Relaxed structures: P6/mmm YB2(10-11) on Pca21 ZrO2(100)

5 cells of YB2(10-11) on 3 of ZrO2(100), with [2-1-1-3] along [010]; the film is strained by +0.1% and −2.5% in the plane and +0.5% along its normal. The learned potential PET-MAD placed the film on the substrate, for up to three pairs of terminations. DFT then relaxed up to 6 Å on each side of the interface, with the rest of the substrate held and the rest of the film rigid, and the same atoms of each slab alone.

The interface (60 B, 84 O, 30 Y and 42 Zr atoms), relaxed in r2SCAN+rVV10:
216
Lattice="5.0641 0 0 0 15.2562 0 0 0 44.8" pbc="T T F"
O 0.026 3.837 6.718
O 0.026 8.922 6.718
O 0.026 14.007 6.718
O 2.509 1.144 6.901
O 2.509 6.23 6.901
O 2.509 11.315 6.901
Zr 1.216 2.555 7.668
Zr 1.216 7.64 7.668
Zr 1.216 12.726 7.668
Zr 3.831 5.036 7.824
Zr 3.831 10.122 7.824
Zr 3.831 15.207 7.824
O 2.74 3.485 8.523
O 2.74 8.57 8.523
O 2.74 13.656 8.523
O 0.097 1.267 8.78
O 0.097 6.352 8.78
O 0.097 11.438 8.78
O 0.111 3.8 9.317
O 0.111 8.885 9.317
O 0.111 13.971 9.317
O 2.765 0.863 9.646
O 2.765 5.948 9.646
O 2.765 11.034 9.646
Zr 3.851 2.543 10.265
Zr 3.851 7.628 10.265
Zr 3.851 12.714 10.265
Zr 1.19 5.065 10.553
Zr 1.19 10.15 10.553
Zr 1.19 15.236 10.553
O 2.205 3.311 11.148
O 2.205 8.397 11.148
O 2.205 13.482 11.148
O 4.886 1.264 11.566
O 4.886 6.349 11.566
O 4.886 11.434 11.566
O 4.88 3.803 11.888
O 4.88 8.888 11.888
O 4.88 13.974 11.888
O 2.175 0.709 12.359
O 2.175 5.795 12.359
O 2.175 10.88 12.359
Zr 1.179 2.551 12.895
Zr 1.179 7.636 12.895
Zr 1.179 12.722 12.895
Zr 3.885 0.008 13.219
Zr 3.885 5.094 13.219
Zr 3.885 10.179 13.219
O 2.889 3.252 13.755
O 2.889 8.337 13.755
O 2.889 13.423 13.755
O 0.195 1.272 14.283
O 0.195 6.357 14.283
O 0.195 11.442 14.283
O 0.195 3.814 14.467
O 0.195 8.9 14.467
O 0.195 13.985 14.467
O 2.889 0.709 14.994
O 2.889 5.795 14.994
O 2.889 10.88 14.994
Zr 3.885 2.551 15.531
Zr 3.885 7.636 15.531
Zr 3.885 12.722 15.531
Zr 1.179 0.008 15.855
Zr 1.179 5.094 15.855
Zr 1.179 10.179 15.855
O 2.175 3.252 16.391
O 2.175 8.337 16.391
O 2.175 13.423 16.391
O 4.869 1.272 16.919
O 4.869 6.357 16.919
O 4.869 11.442 16.919
O 4.869 3.814 17.103
O 4.869 8.9 17.103
O 4.869 13.985 17.103
O 2.175 0.709 17.631
O 2.175 5.795 17.631
O 2.175 10.88 17.631
Zr 1.179 2.551 18.166
Zr 1.179 7.636 18.166
Zr 1.179 12.722 18.166
Zr 3.885 0.008 18.491
Zr 3.885 5.094 18.491
Zr 3.885 10.179 18.491
O 2.889 3.252 19.027
O 2.889 8.337 19.027
O 2.889 13.423 19.027
O 0.162 1.286 19.51
O 0.175 6.357 19.537
O 0.189 11.4 19.452
O 0.214 3.825 19.747
O 0.193 8.864 19.707
O 0.206 13.971 19.843
O 2.78 0.882 20.196
O 2.89 5.891 20.335
O 2.986 10.797 20.316
Zr 3.903 2.508 20.809
Zr 3.893 7.692 20.876
Zr 1.149 5.109 21.028
Zr 1.271 9.97 21.022
Zr 4.012 12.542 20.963
Zr 1.171 0.029 21.116
O 2.168 8.226 21.73
O 2.606 3.785 21.77
O 0.621 11.648 21.828
O 2.639 13.922 21.828
O 4.795 1.163 22.059
O 4.996 6.359 22.208
O 0.142 3.711 22.372
O 4.844 9.03 22.408
O 0.067 13.969 22.624
O 3.243 11.594 22.797
O 2.172 1.004 22.871
Zr 3.713 4.863 23.296
Zr 1.621 12.682 23.304
Zr 3.708 15.148 23.544
Zr 1.01 7.774 23.683
Zr 1.183 2.453 23.759
O 2.354 6.218 23.822
O 2.288 9.145 24.213
O 2.928 3.363 24.288
Zr 4.085 10.266 24.276
O 0.718 11.369 24.463
O 4.698 1.326 24.57
O 2.004 14.11 24.854
O 4.858 5.104 24.991
B 4.696 8.472 26.046
B 2.757 14.519 26.107
B 0.585 5.386 26.211
Y 3.078 6.254 26.19
B 1.566 2.373 26.346
Y 4.036 3.123 26.266
B 3.574 11.509 26.316
Y 0.142 0.16 26.404
Y 1.969 9.341 26.424
Y 1.035 12.344 26.419
B 0.612 7.102 26.763
B 2.583 1.002 26.877
B 1.566 4.046 26.921
B 4.551 10.144 26.879
B 3.66 13.172 26.912
B 3.711 1.352 28.334
B 2.682 4.441 28.34
B 1.676 7.449 28.321
B 0.656 10.519 28.374
B 4.714 13.572 28.374
Y 0.112 5.265 28.742
Y 4.183 8.285 28.674
Y 2.175 14.407 28.738
Y 1.137 2.211 28.787
Y 3.172 11.346 28.803
B 4.73 0.009 29.113
B 3.69 3.064 29.1
B 2.675 6.114 29.086
B 1.673 9.148 29.102
B 0.663 12.213 29.134
B 0.727 0.364 30.667
B 4.77 3.425 30.659
B 3.763 6.483 30.657
B 2.755 9.505 30.66
B 1.731 12.573 30.67
Y 3.264 1.218 31.03
Y 2.251 4.269 31.03
Y 1.238 7.32 31.03
Y 0.225 10.371 31.03
Y 4.276 13.423 31.03
B 0.742 2.069 31.407
B 4.794 5.12 31.407
B 3.781 8.171 31.407
B 2.768 11.223 31.407
B 1.755 14.274 31.407
B 1.825 2.43 32.959
B 0.813 5.482 32.959
B 4.864 8.533 32.959
B 3.851 11.584 32.959
B 2.838 14.635 32.959
Y 0.317 0.231 33.335
Y 4.368 3.283 33.335
Y 3.355 6.334 33.335
Y 2.342 9.385 33.335
Y 1.33 12.436 33.335
B 2.863 1.084 33.7
B 1.85 4.135 33.7
B 0.837 7.187 33.7
B 4.888 10.238 33.7
B 3.876 13.289 33.7
B 3.949 1.446 35.308
B 2.936 4.497 35.308
B 1.923 7.549 35.308
B 0.91 10.6 35.308
B 4.961 13.651 35.308
Y 1.442 2.302 35.586
Y 0.429 5.353 35.586
Y 4.48 8.404 35.586
Y 3.467 11.456 35.586
Y 2.454 14.507 35.586
B 4.948 0.086 36.016
B 3.935 3.137 36.016
B 2.922 6.189 36.016
B 1.909 9.24 36.016
B 0.896 12.291 36.016
B 1.079 0.489 37.589
B 0.066 3.54 37.589
B 4.117 6.591 37.589
B 3.104 9.643 37.589
B 2.092 12.694 37.589
B 1.083 2.184 38.039
B 0.07 5.235 38.039
B 4.121 8.286 38.039
B 3.109 11.338 38.039
B 2.096 14.389 38.039
Y 3.616 1.338 38.088
Y 2.603 4.389 38.088
Y 1.59 7.441 38.088
Y 0.577 10.492 38.088
Y 4.629 13.543 38.088

The strained slab of P6/mmm YB2(10-11) alone (60 B and 30 Y atoms), relaxed in r2SCAN+rVV10:
90
Lattice="5.0641 0 0 0 15.2562 0 0 0 25.6" pbc="T T F"
Y 0.028 0.134 6.933
Y 4.079 3.185 6.933
Y 3.067 6.237 6.933
Y 2.054 9.288 6.933
Y 1.041 12.339 6.933
B 1.556 2.341 6.97
B 0.543 5.392 6.97
B 4.595 8.444 6.97
B 3.582 11.495 6.97
B 2.569 14.546 6.97
B 2.57 0.983 7.445
B 1.557 4.034 7.445
B 0.545 7.086 7.445
B 4.596 10.137 7.445
B 3.583 13.188 7.445
B 3.74 1.375 8.975
B 2.727 4.426 8.975
B 1.714 7.477 8.975
B 0.702 10.528 8.975
B 4.753 13.58 8.975
Y 1.143 2.202 9.393
Y 0.13 5.253 9.393
Y 4.181 8.304 9.393
Y 3.169 11.355 9.393
Y 2.156 14.407 9.393
B 4.731 0.013 9.702
B 3.718 3.064 9.702
B 2.705 6.115 9.702
B 1.692 9.166 9.702
B 0.679 12.218 9.702
B 0.735 0.37 11.282
B 4.786 3.421 11.282
B 3.773 6.472 11.282
B 2.761 9.524 11.282
B 1.748 12.575 11.282
Y 3.27 1.218 11.644
Y 2.257 4.269 11.644
Y 1.244 7.321 11.644
Y 0.231 10.372 11.644
Y 4.282 13.423 11.644
B 0.749 2.07 12.022
B 4.8 5.121 12.022
B 3.787 8.172 12.022
B 2.774 11.223 12.022
B 1.761 14.275 12.022
B 1.832 2.431 13.574
B 0.819 5.482 13.574
B 4.87 8.534 13.574
B 3.857 11.585 13.574
B 2.844 14.636 13.574
Y 0.323 0.232 13.95
Y 4.374 3.283 13.95
Y 3.361 6.334 13.95
Y 2.349 9.386 13.95
Y 1.336 12.437 13.95
B 2.869 1.085 14.315
B 1.856 4.136 14.315
B 0.843 7.187 14.315
B 4.894 10.239 14.315
B 3.882 13.29 14.315
B 3.955 1.447 15.923
B 2.942 4.498 15.923
B 1.929 7.549 15.923
B 0.916 10.601 15.923
B 4.968 13.652 15.923
Y 1.448 2.303 16.2
Y 0.435 5.354 16.2
Y 4.486 8.405 16.2
Y 3.473 11.457 16.2
Y 2.461 14.508 16.2
B 4.954 0.087 16.63
B 3.941 3.138 16.63
B 2.928 6.189 16.63
B 1.915 9.241 16.63
B 0.902 12.292 16.63
B 1.085 0.49 18.203
B 0.072 3.541 18.203
B 4.123 6.592 18.203
B 3.111 9.643 18.203
B 2.098 12.695 18.203
Y 3.622 1.339 18.702
B 1.089 2.184 18.654
Y 2.609 4.39 18.702
B 0.076 5.236 18.654
Y 1.596 7.441 18.702
B 4.128 8.287 18.654
Y 0.584 10.493 18.702
B 3.115 11.338 18.654
Y 4.635 13.544 18.702
B 2.102 14.389 18.654
